Relaxed structures from a DFT study of interstitial H in amorphous Ga-Zn oxide (Ga:Zn = 1:1)

They can include metastable forms and reference structures, such as a clean host or a free molecule. Learned potentials proposed many of the starting structures, and made any amorphous part.

A periodic cell (Ga36HO90Zn36, charge +1), relaxed in HSE06:
163
Lattice="12.613 0 0 0 12.613 0 0 0 12.613" pbc="T T T"
O 4.401 5.88 0.004
O 4.537 8.726 0.042
O 11.995 10.613 0.026
O 10.338 0.695 0.124
O 2.574 10.471 0.215
Zn 6.088 6.945 0.405
O 12.59 7.45 0.543
O 8.62 10.948 0.625
Zn 6.775 3.099 0.706
O 6.534 1.164 0.761
O 0.841 3.167 1.087
Zn 9.052 5.246 1.126
O 6.965 8.63 1.066
O 3.895 0.134 1.209
Zn 3.79 2.102 1.211
O 11.095 5.109 1.289
Zn 8.934 8.729 1.323
Zn 0.19 1.362 1.433
Zn 9.415 1.856 1.426
O 8.454 3.488 1.423
Ga 3.435 9.271 1.481
Ga 4.391 5.232 1.731
O 5.146 3.515 1.774
Ga 12.016 11.011 1.8
O 0.787 12.231 1.826
Ga 5.639 12.57 1.863
Ga 0.452 7.89 2.244
O 5.81 6.288 2.281
O 11.228 2.068 2.372
O 8.773 6.751 2.377
O 2.273 8.191 2.448
Ga 8.803 11.493 2.383
Ga 1.834 3.687 2.543
O 2.788 5.184 2.474
Zn 2.533 12.197 2.507
Ga 11.479 3.854 2.569
O 12.354 9.508 2.824
O 6.817 11.541 2.798
O 10.667 11.696 2.774
O 8.737 0.711 2.898
O 2.712 2.087 2.868
Zn 6.567 9.602 2.867
O 4.592 9.705 2.858
O 8.776 9.682 3.035
Zn 5.861 3.004 3.439
Ga 7.188 6.85 3.352
O 5.253 1.05 3.523
Zn 10.412 6.409 3.501
O 12.341 6.736 3.513
Zn 10.609 0.765 3.715
O 0.395 3.996 3.652
O 10.247 4.415 3.889
Zn 7.204 0.669 4.077
O 2.891 11.387 4.167
Ga 3.72 1.796 4.432
H 6.089 5.044 4.358
Zn 2.437 7.77 4.366
O 6.95 8.345 4.399
Zn 8.518 4.03 4.628
O 6.916 5.454 4.646
Ga 12.262 10.031 4.629
Ga 4.191 10.221 4.612
O 7.245 2.661 4.71
Ga 0.538 5.539 4.692
Ga 8.94 8.993 4.753
O 4.508 3.453 4.954
O 9.5 7.225 4.996
O 12.603 11.781 5.089
O 2.186 6.056 5.18
O 0.867 8.855 5.348
O 10.585 9.829 5.27
O 10.415 1.664 5.465
O 2.558 1.226 5.612
Zn 1.826 12.111 5.624
Zn 10.9 3.548 5.682
O 3.541 8.785 5.687
O 5.567 10.682 5.722
O 7.697 12.594 5.807
Zn 3.322 4.736 6.006
O 12.191 4.888 6.119
Zn 5.976 2.761 6.277
Zn 11.847 0.304 6.429
Zn 6.556 9.035 6.403
O 8.353 9.718 6.407
Ga 9.068 0.914 6.538
O 9.247 4.567 6.478
Zn 6.431 5.794 6.589
Ga 9.331 6.434 6.627
Ga 1.958 9.303 6.707
Ga 6.134 12.134 6.68
O 5.237 1.128 6.868
Ga 9.957 10.44 6.893
O 4.557 5.846 7.226
O 7.704 7.033 7.2
O 2.064 11.005 7.293
O 10.162 12.213 7.289
O 0.32 1.41 7.407
Zn 2.208 1.82 7.398
O 2.514 3.732 7.433
O 6.52 4.095 7.533
Zn 4.057 7.689 7.568
O 10.789 6.776 7.755
Ga 11.977 5.355 7.856
O 8.586 1.816 8.02
Zn 8.395 3.73 8.1
O 5.645 8.662 8.126
O 2.257 8.235 8.161
O 11.02 9.814 8.229
O 5.953 11.941 8.523
Ga 4.847 0.917 8.741
O 11.231 3.912 8.702
Ga 5.056 4.705 8.725
O 3.039 0.603 8.754
O 0.855 5.822 8.814
Zn 12.299 2.209 8.951
Ga 2.016 4.34 9.048
Zn 7.093 7.542 9.023
Ga 10.74 8.176 8.97
Ga 2.348 11.554 9.05
O 4.782 2.846 9.155
Zn 5.518 10.239 9.321
Zn 9.221 0.681 9.406
Ga 1.192 7.523 9.494
Zn 11.631 11.248 9.562
O 6.235 5.846 9.692
O 9.035 7.886 9.675
O 11.137 0.786 9.819
O 3.487 5.036 9.929
O 1.199 3.006 9.986
O 8.743 4.248 9.982
O 12.21 8.219 10.095
O 0.873 11.3 10.101
O 3.7 10.706 10.159
Ga 10.551 4.237 10.395
O 9.935 10.98 10.5
O 6.794 9.397 10.673
O 4.997 0.825 10.827
Zn 8.753 9.508 10.796
Ga 7.22 4.833 10.852
O 2.36 7.536 10.905
O 8.151 0.312 10.966
Ga 4.606 2.707 10.962
O 10.97 5.849 11.177
Zn 3.126 9.217 11.294
Zn 9.339 6.868 11.379
Ga 11.501 1.391 11.513
O 6.203 3.469 11.522
Ga 2.949 5.89 11.522
O 11.415 3.191 11.582
Ga 6.545 0.337 11.728
Ga 1.321 3.055 11.853
O 1.292 5.069 11.921
O 0.629 1.086 12.047
Zn 11.74 8.816 11.995
Zn 3.909 11.816 11.968
Ga 9.435 11.923 11.976
O 3.22 2.832 12.128
Zn 0.953 11.631 12.065
O 7.785 5.966 12.223
O 9.802 8.499 12.276
Ga 6.173 9.646 12.38
Ga 12.249 5.717 12.546
O 5.781 11.413 12.537

A periodic cell (Ga36HO90Zn36, charge +1), relaxed in r2SCAN:
163
Lattice="12.613 0 0 0 12.613 0 0 0 12.613" pbc="T T T"
O 4.574 8.736 0.023
O 10.521 0.713 0.144
O 2.555 10.422 0.177
Zn 6.076 7.017 0.366
O 12.601 7.431 0.525
O 8.662 10.976 0.608
O 6.254 1.263 0.827
Zn 6.772 3.157 0.843
O 7.016 8.669 1.03
Zn 9.088 5.295 1.103
O 3.824 0.094 1.232
O 1.115 2.865 1.15
Zn 12.399 1.147 1.293
H 1.712 2.103 1.27
Zn 4.103 2.108 1.275
O 8.537 3.513 1.299
O 11.151 5.064 1.289
Zn 8.973 8.721 1.312
Zn 9.431 1.872 1.387
Ga 3.441 9.273 1.462
Ga 4.385 5.327 1.729
O 0.761 12.192 1.723
Ga 11.978 10.952 1.783
Ga 5.569 12.487 1.948
O 5.229 3.664 1.962
Ga 0.461 7.863 2.236
O 5.735 6.478 2.251
O 11.198 2.105 2.414
O 2.734 5.265 2.401
O 8.783 6.762 2.37
O 2.279 8.191 2.442
Ga 8.771 11.493 2.391
Zn 2.476 12.186 2.527
Ga 1.947 3.709 2.699
Ga 11.436 3.885 2.658
O 6.852 11.471 2.749
O 10.662 11.753 2.73
O 8.706 0.75 2.839
Zn 6.572 9.546 2.845
O 12.324 9.474 2.821
O 4.599 9.755 2.825
O 2.869 2.139 2.874
O 8.837 9.668 3.017
Ga 7.165 6.782 3.378
Zn 10.393 6.458 3.519
O 12.328 6.726 3.511
O 5.247 0.869 3.59
O 0.414 4.002 3.646
Zn 10.542 0.772 3.751
Zn 5.908 3.796 3.764
Zn 7.174 0.867 4.026
O 10.251 4.46 3.953
O 2.775 11.286 4.152
Zn 2.443 7.772 4.353
O 6.973 8.336 4.394
Ga 3.861 1.759 4.451
O 6.947 5.356 4.528
Ga 12.258 10.021 4.636
Ga 4.176 10.229 4.593
Zn 8.511 4.102 4.701
Ga 0.521 5.556 4.714
O 7.245 2.697 4.769
Ga 8.925 8.996 4.75
O 9.54 7.251 5.039
O 4.477 3.442 5.066
O 12.589 11.787 5.056
O 2.188 6.055 5.166
O 10.567 9.866 5.265
O 0.849 8.827 5.355
O 10.397 1.671 5.487
O 2.586 1.215 5.555
Zn 1.806 12.128 5.622
Zn 10.879 3.541 5.74
O 3.541 8.771 5.677
O 5.554 10.651 5.713
O 7.701 12.607 5.724
Zn 3.313 4.743 6.021
O 12.203 4.867 6.138
Zn 6.019 2.727 6.341
Zn 11.819 0.275 6.418
Zn 6.393 5.732 6.375
Zn 6.542 8.985 6.388
O 8.331 9.71 6.422
Ga 9.023 0.923 6.55
O 9.279 4.561 6.55
Ga 9.288 6.436 6.649
Ga 6.157 12.119 6.624
Ga 1.962 9.306 6.698
O 5.225 1.103 6.849
Ga 9.931 10.446 6.898
O 4.562 5.846 7.21
O 7.622 6.995 7.15
O 2.046 11.012 7.288
O 10.137 12.222 7.298
O 0.364 1.347 7.362
Zn 2.261 1.786 7.354
O 2.467 3.709 7.392
O 6.546 4.128 7.521
Zn 4.073 7.687 7.548
O 10.769 6.779 7.769
Ga 11.962 5.366 7.868
O 8.536 1.779 8.069
Zn 8.384 3.712 8.134
O 5.641 8.664 8.135
O 2.276 8.243 8.166
O 11.019 9.837 8.236
O 6.017 11.935 8.49
O 3.065 0.603 8.746
Ga 4.888 0.896 8.741
O 11.237 3.904 8.713
Ga 5.101 4.725 8.707
Zn 12.314 2.228 8.84
O 0.849 5.821 8.827
Ga 2.028 4.341 9.007
Zn 7.082 7.509 8.983
Ga 10.737 8.19 8.966
Ga 2.348 11.559 9.05
O 4.826 2.857 9.145
Zn 5.534 10.256 9.303
Zn 9.175 0.574 9.426
Ga 1.202 7.53 9.488
Zn 11.628 11.286 9.53
O 11.139 0.817 9.728
O 6.237 5.851 9.727
O 9.015 7.923 9.652
O 1.224 2.977 9.926
O 3.485 5.027 9.914
O 8.741 4.261 10
O 12.214 8.226 10.088
O 0.86 11.314 10.102
O 3.708 10.713 10.161
Ga 10.545 4.245 10.407
O 9.844 11.141 10.403
O 6.81 9.466 10.657
O 5.042 0.817 10.794
Zn 8.761 9.573 10.761
Ga 7.22 4.834 10.898
O 2.336 7.509 10.933
Ga 4.663 2.703 10.958
O 8.208 0.506 11.149
O 10.964 5.871 11.178
Zn 3.162 9.186 11.26
Ga 11.544 1.439 11.38
Zn 9.319 6.903 11.358
Ga 2.943 5.852 11.519
O 11.442 3.225 11.607
O 6.224 3.472 11.604
Ga 6.546 0.404 11.811
Ga 1.43 2.972 11.767
O 0.652 1.105 11.992
O 1.309 4.957 11.99
Zn 11.761 8.795 11.974
Zn 3.898 11.818 11.985
Ga 9.498 11.976 12.009
Zn 0.972 11.583 12.075
O 3.302 2.781 12.169
O 7.787 6.012 12.232
O 9.81 8.545 12.23
Ga 6.209 9.698 12.371
Ga 12.259 5.693 12.528
O 4.413 5.877 12.582
O 11.937 10.613 12.596
O 5.784 11.454 12.568

A periodic cell (Ga36HO90Zn36, charge +1), relaxed in HSE06:
163
Lattice="12.613 0 0 0 12.613 0 0 0 12.613" pbc="T T T"
O 4.567 8.746 0.026
O 11.948 10.592 0.007
O 10.52 0.712 0.138
O 2.556 10.425 0.194
Zn 6.091 7.005 0.368
O 12.6 7.419 0.534
O 8.664 10.98 0.609
O 6.242 1.265 0.819
Zn 6.763 3.159 0.833
O 7.005 8.672 1.022
O 1.122 2.868 1.148
Zn 9.089 5.284 1.105
O 3.836 0.086 1.246
Zn 12.404 1.151 1.29
H 1.716 2.113 1.278
Zn 4.102 2.109 1.276
O 8.528 3.506 1.288
O 11.154 5.056 1.291
Zn 8.958 8.717 1.311
Zn 9.431 1.873 1.387
Ga 3.443 9.262 1.47
Ga 4.39 5.331 1.719
O 0.749 12.195 1.741
Ga 11.977 10.952 1.799
O 5.23 3.673 1.961
Ga 5.574 12.508 1.961
O 5.744 6.47 2.247
Ga 0.46 7.864 2.238
O 11.199 2.11 2.408
O 2.744 5.266 2.387
O 8.779 6.754 2.372
O 2.272 8.194 2.444
Ga 8.767 11.489 2.388
Zn 2.472 12.165 2.517
Ga 1.947 3.723 2.689
Ga 11.439 3.884 2.658
O 6.845 11.471 2.738
O 10.654 11.752 2.731
O 8.698 0.743 2.831
Zn 6.57 9.548 2.841
O 12.334 9.475 2.83
O 4.595 9.727 2.837
O 2.868 2.159 2.869
O 8.837 9.671 3.017
Ga 7.165 6.782 3.379
Zn 10.389 6.447 3.525
O 12.327 6.727 3.51
O 5.252 0.89 3.588
O 0.417 4.01 3.635
Zn 10.527 0.782 3.736
Zn 5.898 3.804 3.769
O 10.251 4.449 3.95
Zn 7.181 0.879 4.039
O 2.792 11.28 4.146
Ga 3.854 1.768 4.441
Zn 2.444 7.77 4.361
O 6.979 8.335 4.385
O 6.941 5.364 4.529
Ga 12.269 10.006 4.646
Ga 4.181 10.22 4.596
Zn 8.503 4.116 4.712
Ga 0.519 5.557 4.709
Ga 8.929 8.991 4.742
O 7.239 2.709 4.765
O 9.537 7.248 5.037
O 4.469 3.441 5.065
O 2.189 6.04 5.146
O 12.604 11.763 5.072
O 10.58 9.839 5.265
O 0.858 8.821 5.369
O 10.391 1.667 5.482
O 2.6 1.199 5.551
Zn 1.824 12.11 5.619
O 7.691 0.01 5.741
Zn 10.879 3.545 5.737
O 3.543 8.773 5.682
O 5.551 10.664 5.714
Zn 3.31 4.746 6.035
O 12.204 4.874 6.133
Zn 6.009 2.729 6.334
Zn 11.827 0.285 6.398
Zn 6.401 5.73 6.386
Zn 6.551 9.01 6.386
O 8.343 9.715 6.404
O 9.283 4.566 6.548
Ga 9.035 0.909 6.555
Ga 9.296 6.439 6.647
Ga 6.147 12.129 6.631
Ga 1.97 9.3 6.707
O 5.227 1.109 6.866
Ga 9.944 10.438 6.884
O 4.566 5.843 7.218
O 7.635 6.99 7.15
Zn 2.251 1.79 7.34
O 2.054 11 7.298
O 10.154 12.21 7.271
O 0.353 1.369 7.35
O 2.461 3.713 7.401
O 6.544 4.122 7.523
Zn 4.077 7.684 7.559
O 10.775 6.781 7.763
Ga 11.967 5.37 7.861
O 8.555 1.778 8.063
Zn 8.382 3.709 8.13
O 5.648 8.665 8.127
O 2.274 8.231 8.166
O 11.005 9.835 8.239
O 6 11.935 8.49
O 3.059 0.6 8.743
Ga 4.876 0.898 8.744
O 11.243 3.917 8.713
Ga 5.102 4.724 8.709
Zn 12.312 2.232 8.842
O 0.85 5.819 8.823
Ga 2.028 4.34 9.014
Zn 7.085 7.504 8.972
Ga 10.741 8.188 8.961
O 4.818 2.865 9.148
Ga 2.346 11.561 9.054
Zn 5.533 10.255 9.305
Zn 9.166 0.612 9.453
Ga 1.2 7.522 9.487
Zn 11.614 11.296 9.523
O 9.023 7.926 9.648
O 11.132 0.828 9.736
O 6.244 5.844 9.723
O 1.219 2.984 9.935
O 3.479 5.031 9.918
O 8.746 4.259 9.998
O 12.215 8.221 10.08
O 0.853 11.327 10.099
O 3.697 10.708 10.165
Ga 10.548 4.25 10.4
O 9.843 11.144 10.419
O 6.809 9.467 10.661
O 5.051 0.83 10.784
Zn 8.762 9.571 10.763
Ga 7.227 4.832 10.891
O 2.33 7.507 10.931
Ga 4.668 2.706 10.956
O 8.201 0.51 11.162
O 10.966 5.864 11.187
Zn 9.325 6.905 11.346
Zn 3.151 9.185 11.274
Ga 11.543 1.445 11.384
Ga 2.939 5.854 11.518
O 11.428 3.224 11.598
O 6.222 3.481 11.595
Ga 6.537 0.405 11.809
Ga 1.44 2.969 11.768
O 0.646 1.113 11.997
O 1.31 4.954 11.994
Zn 11.755 8.78 11.981
Zn 3.903 11.799 12.003
Ga 9.491 11.982 12.012
Zn 0.952 11.57 12.072
O 3.306 2.772 12.163
O 7.797 6.006 12.222
O 9.805 8.54 12.232
Ga 6.201 9.698 12.366
Ga 12.259 5.686 12.532
O 5.788 11.454 12.55
O 4.408 5.887 12.58

A periodic cell (Ga36HO90Zn36, charge +1), relaxed in r2SCAN:
163
Lattice="12.613 0 0 0 12.613 0 0 0 12.613" pbc="T T T"
O 4.314 5.713 0
O 4.546 8.649 0.019
O 10.34 0.681 0.115
O 2.569 10.42 0.187
Zn 6.06 6.959 0.367
O 12.572 7.53 0.542
O 8.606 10.948 0.628
O 6.363 1.19 0.796
Zn 6.784 3.099 0.86
O 6.988 8.63 1.04
O 0.855 3.155 1.084
Zn 9.059 5.279 1.123
O 3.847 0.107 1.205
O 8.541 3.49 1.319
O 11.109 5.118 1.29
Zn 8.947 8.721 1.314
Zn 0.208 1.342 1.428
Zn 9.447 1.843 1.42
Zn 4.077 2.063 1.421
Ga 3.434 9.252 1.465
Ga 4.364 5.318 1.827
Ga 11.979 11.023 1.789
O 0.795 12.202 1.785
Ga 5.594 12.467 1.912
O 5.231 3.635 1.97
O 5.717 6.471 2.251
Ga 0.445 7.912 2.263
O 11.249 2.052 2.369
O 8.762 6.753 2.373
O 2.278 8.168 2.444
Ga 8.765 11.49 2.405
O 2.739 5.189 2.512
Ga 1.855 3.638 2.559
Ga 11.486 3.848 2.569
Zn 2.517 12.238 2.557
O 12.333 9.525 2.822
O 4.595 9.741 2.82
O 6.833 11.473 2.791
O 10.64 11.714 2.773
O 8.707 0.738 2.873
O 2.75 2.062 2.882
Zn 6.573 9.536 2.857
O 8.797 9.655 3.026
Ga 7.16 6.765 3.383
O 5.221 0.954 3.513
Zn 10.401 6.409 3.496
O 12.339 6.723 3.5
Zn 10.585 0.768 3.728
O 0.404 3.966 3.655
Zn 5.92 3.736 3.777
O 10.262 4.41 3.889
Zn 7.146 0.842 4.019
O 2.811 11.32 4.173
Ga 3.813 1.774 4.449
Zn 2.423 7.762 4.361
O 6.957 8.308 4.405
O 6.947 5.321 4.508
Ga 12.239 10.053 4.631
Ga 4.177 10.214 4.592
Zn 8.529 4.074 4.66
Ga 0.542 5.523 4.68
O 7.262 2.666 4.797
Ga 8.93 8.977 4.753
O 9.556 7.233 5.017
O 4.471 3.43 5.074
O 12.573 11.81 5.081
O 2.172 6.07 5.215
O 0.841 8.857 5.336
O 10.551 9.879 5.263
O 10.422 1.651 5.481
O 2.573 1.219 5.583
Zn 1.795 12.13 5.63
Zn 10.901 3.533 5.668
O 3.531 8.765 5.675
O 5.561 10.626 5.708
O 7.695 12.579 5.71
Zn 3.295 4.73 6.024
O 12.205 4.857 6.114
Zn 6.023 2.709 6.355
Zn 6.395 5.704 6.356
Zn 6.538 8.952 6.379
O 8.328 9.677 6.432
Zn 11.798 0.284 6.454
Ga 9.008 0.932 6.506
O 9.294 4.544 6.518
Ga 9.299 6.416 6.625
Ga 6.161 12.091 6.62
Ga 1.948 9.309 6.687
O 5.225 1.078 6.833
Ga 9.915 10.449 6.9
O 7.628 6.963 7.132
O 4.566 5.833 7.201
O 2.052 11.009 7.288
O 10.09 12.227 7.325
Zn 2.243 1.791 7.374
O 2.464 3.707 7.424
O 0.374 1.271 7.453
O 6.548 4.117 7.527
Zn 4.051 7.671 7.524
Ga 11.974 5.341 7.844
O 10.767 6.75 7.766
O 8.524 1.789 8.026
Zn 8.406 3.715 8.108
O 2.255 8.238 8.147
O 5.631 8.632 8.125
O 11.022 9.817 8.211
O 5.992 11.911 8.484
Ga 4.868 0.864 8.707
O 11.284 3.876 8.722
Ga 5.097 4.725 8.701
O 3.054 0.6 8.757
O 0.843 5.819 8.826
Zn 12.347 2.181 8.926
Ga 10.716 8.175 8.949
Ga 2.027 4.34 9.042
Zn 7.076 7.475 8.958
Ga 2.338 11.554 9.047
O 4.828 2.838 9.136
Zn 5.524 10.223 9.29
Zn 9.2 0.565 9.351
Ga 1.165 7.543 9.463
Zn 11.642 11.232 9.548
O 8.999 7.88 9.64
O 6.253 5.82 9.733
O 11.13 0.775 9.775
O 3.49 5.065 9.91
O 1.26 2.98 9.998
O 8.786 4.217 9.999
O 12.18 8.22 10.092
O 0.872 11.282 10.118
O 3.714 10.719 10.152
Ga 10.59 4.229 10.4
O 9.901 11.007 10.442
O 6.78 9.422 10.657
Zn 8.724 9.52 10.746
O 5.011 0.783 10.816
Ga 4.786 2.644 10.934
Ga 7.266 4.809 10.881
O 2.313 7.57 10.901
O 8.14 0.322 10.986
O 10.941 5.846 11.197
Zn 3.147 9.22 11.256
Zn 9.306 6.886 11.363
Ga 11.496 1.303 11.478
Ga 2.898 5.934 11.477
O 11.55 3.154 11.555
O 6.303 3.432 11.599
Ga 6.548 0.315 11.785
Ga 0.966 3.148 11.82
O 1.231 5.105 11.907
O 0.626 1.076 12.035
Zn 11.719 8.871 11.963
Zn 3.883 11.809 11.98
Ga 9.426 11.901 11.972
Zn 0.977 11.618 12.092
O 7.766 5.993 12.232
O 9.789 8.523 12.238
O 3.491 2.973 12.257
Ga 6.178 9.637 12.372
H 3.731 3.904 12.467
Ga 12.22 5.816 12.57
O 11.942 10.664 12.61
O 5.755 11.395 12.573

A periodic cell (Ga36HO90Zn36, charge +1), relaxed in HSE06:
163
Lattice="12.613 0 0 0 12.613 0 0 0 12.613" pbc="T T T"
O 4.541 8.655 0.025
O 11.951 10.647 0.024
O 10.318 0.691 0.1
O 2.572 10.425 0.205
Zn 6.073 6.95 0.372
O 12.568 7.525 0.554
O 8.605 10.95 0.63
O 6.363 1.189 0.786
Zn 6.776 3.099 0.851
O 6.977 8.632 1.036
O 0.871 3.148 1.069
Zn 9.057 5.271 1.129
O 3.857 0.108 1.215
O 8.53 3.488 1.322
O 11.111 5.11 1.29
Zn 8.932 8.721 1.315
Zn 0.208 1.346 1.424
Zn 9.438 1.845 1.422
Zn 4.069 2.071 1.421
Ga 3.436 9.243 1.473
Ga 4.367 5.318 1.815
Ga 11.986 11.023 1.809
O 0.787 12.211 1.806
Ga 5.599 12.489 1.919
O 5.235 3.644 1.97
O 5.72 6.463 2.248
Ga 0.443 7.915 2.268
O 11.246 2.06 2.36
O 8.756 6.747 2.378
O 2.271 8.173 2.449
Ga 8.761 11.488 2.403
Ga 1.851 3.657 2.542
O 2.741 5.196 2.486
Zn 2.518 12.211 2.544
Ga 11.477 3.85 2.574
O 12.343 9.527 2.837
O 4.591 9.719 2.831
O 6.826 11.478 2.784
O 10.635 11.716 2.768
O 8.701 0.731 2.87
O 2.753 2.094 2.881
Zn 6.571 9.542 2.856
O 8.795 9.66 3.028
Ga 7.156 6.767 3.383
O 5.221 0.97 3.51
Zn 10.397 6.405 3.504
O 12.337 6.726 3.5
O 0.402 3.977 3.637
Zn 10.572 0.776 3.712
Zn 5.911 3.743 3.781
O 10.259 4.406 3.89
Zn 7.149 0.85 4.029
O 2.825 11.31 4.166
Ga 3.806 1.787 4.437
Zn 2.423 7.761 4.37
O 6.96 8.308 4.398
O 6.941 5.329 4.51
Ga 12.25 10.038 4.646
Ga 4.18 10.206 4.596
Zn 8.52 4.087 4.67
Ga 0.539 5.524 4.672
Ga 8.932 8.975 4.747
O 7.257 2.676 4.791
O 9.555 7.235 5.019
O 4.465 3.431 5.075
O 12.589 11.787 5.096
O 2.173 6.053 5.192
O 10.561 9.858 5.262
O 0.848 8.848 5.354
O 10.417 1.648 5.474
O 2.591 1.203 5.578
Zn 1.814 12.113 5.626
Zn 10.9 3.536 5.667
O 3.533 8.766 5.68
O 5.555 10.638 5.71
O 7.683 12.594 5.726
Zn 3.291 4.732 6.037
O 12.209 4.862 6.109
Zn 6.015 2.71 6.347
Zn 11.806 0.292 6.435
Zn 6.402 5.701 6.366
Zn 6.543 8.977 6.377
O 8.338 9.681 6.417
Ga 9.02 0.917 6.508
O 9.299 4.55 6.516
Ga 9.308 6.418 6.624
Ga 6.151 12.1 6.627
Ga 1.958 9.302 6.698
O 5.227 1.083 6.85
Ga 9.925 10.442 6.887
O 7.641 6.955 7.133
O 4.57 5.83 7.21
O 2.061 10.997 7.297
O 10.106 12.215 7.299
O 0.362 1.299 7.437
Zn 2.235 1.791 7.359
O 2.461 3.707 7.433
O 6.546 4.111 7.528
Zn 4.055 7.668 7.538
Ga 11.984 5.346 7.835
O 10.775 6.751 7.762
O 8.541 1.792 8.014
Zn 8.404 3.715 8.101
O 2.253 8.226 8.149
O 5.64 8.632 8.119
O 11.008 9.813 8.212
O 5.976 11.909 8.483
Ga 4.857 0.863 8.711
O 11.295 3.892 8.722
Ga 5.099 4.721 8.704
O 3.049 0.596 8.756
O 0.846 5.816 8.823
Zn 12.344 2.184 8.927
Zn 7.08 7.467 8.948
Ga 10.721 8.172 8.945
Ga 2.029 4.337 9.048
O 4.826 2.844 9.141
Ga 2.338 11.553 9.051
Zn 5.522 10.221 9.295
Zn 9.184 0.61 9.374
Ga 1.166 7.533 9.466
Zn 11.629 11.236 9.538
O 9.008 7.88 9.637
O 6.26 5.81 9.73
O 11.115 0.786 9.778
O 3.485 5.07 9.91
O 1.256 2.984 10.005
O 8.795 4.218 9.994
O 12.182 8.215 10.085
O 0.864 11.291 10.109
O 3.702 10.712 10.158
Ga 10.596 4.239 10.392
O 9.913 10.993 10.468
O 6.779 9.427 10.665
Zn 8.724 9.513 10.749
O 5.022 0.786 10.808
Ga 4.805 2.641 10.932
Ga 7.277 4.806 10.875
O 2.312 7.563 10.902
O 8.13 0.304 10.987
O 10.941 5.841 11.206
Zn 3.135 9.218 11.274
Zn 9.311 6.888 11.353
Ga 11.483 1.306 11.478
O 11.544 3.154 11.541
Ga 2.894 5.928 11.478
O 6.324 3.427 11.585
Ga 6.542 0.307 11.784
Ga 0.939 3.157 11.814
O 1.223 5.108 11.909
O 0.603 1.069 12.035
Zn 11.709 8.863 11.972
Zn 3.888 11.796 11.995
Ga 9.421 11.898 11.976
Zn 0.951 11.612 12.084
O 7.775 5.987 12.223
O 9.783 8.515 12.243
O 3.531 2.985 12.257
Ga 6.169 9.637 12.372
H 3.772 3.914 12.457
O 4.313 5.711 12.606
Ga 12.217 5.818 12.577
O 5.756 11.393 12.568
